Relaxed surfaces of La2Pt3Si (R-3m)

Miller indices refer to the conventional cell with roughly a = 5.8 Å, c = 12.2 Å. A slab's termination, or an adsorbate's site, needn't be the most stable one. Unless it was free, the lattice is the bulk crystal's, which may come from another functional.

A (0001) slab (8 La, 12 Pt and 4 Si atoms), relaxed in RPBE:
24
Lattice="5.7173 0 0 0 9.9027 0 0 0 24.182" pbc="T T F"
Si 0 9.823 8.234
La 2.859 1.582 8.353
La 0 6.51 8.453
Pt 0 1.686 9.9
Pt 1.438 4.09 9.939
Pt 4.279 4.09 9.939
Pt 2.859 6.537 9.923
Pt 1.476 8.963 9.966
Pt 4.241 8.963 9.966
La 2.859 1.596 11.607
La 0 6.621 11.704
Si 0 3.296 11.986
Si 2.859 8.257 12.196
La 2.859 4.932 12.477
La 0 0.054 12.575
Pt 1.382 2.591 14.216
Pt 4.335 2.591 14.216
Pt 1.421 7.463 14.243
Pt 4.297 7.463 14.243
Pt 0 5.016 14.259
Pt 2.859 9.867 14.282
La 2.859 5.043 15.729
La 0 0.069 15.829
Si 2.859 1.73 15.948

A (0001) slab with CO added as an adsorbate (1 C, 16 La, 1 O, 24 Pt and 8 Si atoms), relaxed in RPBE with the first 26 atoms held:
50
Lattice="5.7173 9.9027 0 -5.7173 9.9027 0 0 0 24.182" pbc="T T F"
Si 0 9.823 6.984
Si 0 19.726 6.984
La -2.859 11.485 7.103
La 2.859 11.485 7.103
La 0 6.51 7.203
La 0 16.413 7.203
Pt 0 1.686 8.65
Pt 0 11.589 8.65
Pt -1.438 4.09 8.689
Pt 1.438 4.09 8.689
Pt -2.859 6.537 8.673
Pt 2.859 6.537 8.673
Pt -4.241 8.963 8.716
Pt -1.476 8.963 8.716
Pt 1.476 8.963 8.716
Pt 4.241 8.963 8.716
Pt -1.438 13.992 8.689
Pt 1.438 13.992 8.689
La -2.859 11.499 10.357
La 2.859 11.499 10.357
La 0 6.621 10.454
La 0 16.524 10.454
Si 0 3.296 10.736
Si 0 13.199 10.736
Si -2.859 8.257 10.946
Si 2.859 8.257 10.946
La 0 0.057 11.338
La -2.819 4.945 11.455
La 2.819 4.945 11.455
La 0 9.899 11.768
Pt 0 4.978 12.826
Pt -1.363 2.547 12.907
Pt 1.363 2.547 12.907
Pt -1.444 7.382 12.874
Pt 1.444 7.382 12.874
Pt -1.435 12.456 12.908
Pt 1.435 12.456 12.908
Pt 0 14.831 12.868
Pt -2.961 9.843 13.019
Pt 2.961 9.843 13.019
Pt -1.394 17.336 12.956
Pt 1.394 17.336 12.956
La 0 0.14 14.64
Si -2.935 11.647 14.665
Si 2.935 11.647 14.665
La -1.871 14.908 15.158
La 1.871 14.908 15.158
La 0 11.77 15.738
C 0 13.901 16.413
O 0 15.317 16.536

A (0001) slab with CO added as an adsorbate (1 C, 16 La, 1 O, 24 Pt and 8 Si atoms), relaxed in RPBE with the first 26 atoms held:
50
Lattice="5.7173 9.9027 0 -5.7173 9.9027 0 0 0 24.182" pbc="T T F"
Si 0 9.823 6.984
Si 0 19.726 6.984
La -2.859 11.485 7.103
La 2.859 11.485 7.103
La 0 6.51 7.203
La 0 16.413 7.203
Pt 0 1.686 8.65
Pt 0 11.589 8.65
Pt -1.438 4.09 8.689
Pt 1.438 4.09 8.689
Pt -2.859 6.537 8.673
Pt 2.859 6.537 8.673
Pt -4.241 8.963 8.716
Pt -1.476 8.963 8.716
Pt 1.476 8.963 8.716
Pt 4.241 8.963 8.716
Pt -1.438 13.992 8.689
Pt 1.438 13.992 8.689
La -2.859 11.499 10.357
La 2.859 11.499 10.357
La 0 6.621 10.454
La 0 16.524 10.454
Si 0 3.296 10.736
Si 0 13.199 10.736
Si -2.859 8.257 10.946
Si 2.859 8.257 10.946
La 0 0.033 11.323
La 0 9.982 11.385
La -2.792 14.834 11.371
La 2.792 14.834 11.371
Pt 0 4.831 12.789
Pt -1.379 12.449 12.942
Pt 1.379 12.449 12.942
Pt 0 14.884 12.862
Pt -1.403 2.472 12.968
Pt 1.403 2.472 12.968
Pt -1.402 17.328 12.974
Pt 1.402 17.328 12.974
Pt -1.424 7.405 13.098
Pt 1.424 7.405 13.098
Pt -2.853 9.829 13.057
Pt 2.853 9.829 13.057
La 0 19.786 14.542
Si -2.815 11.636 14.707
Si 2.815 11.636 14.707
C 0 7.374 14.829
La 0 9.836 14.82
La -2.006 5.186 14.86
La 2.006 5.186 14.86
O 0 6.274 15.699

A (0001) slab (16 La, 24 Pt and 8 Si atoms), relaxed in RPBE with the first 26 atoms held:
48
Lattice="5.7173 9.9027 0 -5.7173 9.9027 0 0 0 24.182" pbc="T T F"
Si 0 9.823 6.984
Si 0 19.726 6.984
La -2.859 11.485 7.103
La 2.859 11.485 7.103
La 0 6.51 7.203
La 0 16.413 7.203
Pt 0 1.686 8.65
Pt 0 11.589 8.65
Pt -1.438 4.09 8.689
Pt 1.438 4.09 8.689
Pt -2.859 6.537 8.673
Pt 2.859 6.537 8.673
Pt -4.241 8.963 8.716
Pt -1.476 8.963 8.716
Pt 1.476 8.963 8.716
Pt 4.241 8.963 8.716
Pt -1.438 13.992 8.689
Pt 1.438 13.992 8.689
La -2.859 11.499 10.357
La 2.859 11.499 10.357
La 0 6.621 10.454
La 0 16.524 10.454
Si 0 3.296 10.736
Si 0 13.199 10.736
Si -2.859 8.257 10.946
Si 2.859 8.257 10.946
La -2.858 14.839 11.223
La 2.858 14.839 11.223
La 0 0.047 11.322
La 0 9.952 11.323
Pt -1.383 2.589 12.961
Pt 1.383 2.589 12.961
Pt 0 5.012 13.004
Pt -4.298 7.461 12.991
Pt -1.419 7.462 12.991
Pt 1.419 7.462 12.991
Pt 4.298 7.461 12.991
Pt -2.857 9.865 13.032
Pt 2.857 9.865 13.032
Pt -1.383 12.492 12.963
Pt 1.383 12.492 12.963
Pt 0 14.917 13.003
La -2.857 5.038 14.477
La 2.857 5.038 14.477
La 0 0.071 14.579
La 0 9.978 14.58
Si -2.86 11.632 14.698
Si 2.86 11.632 14.698
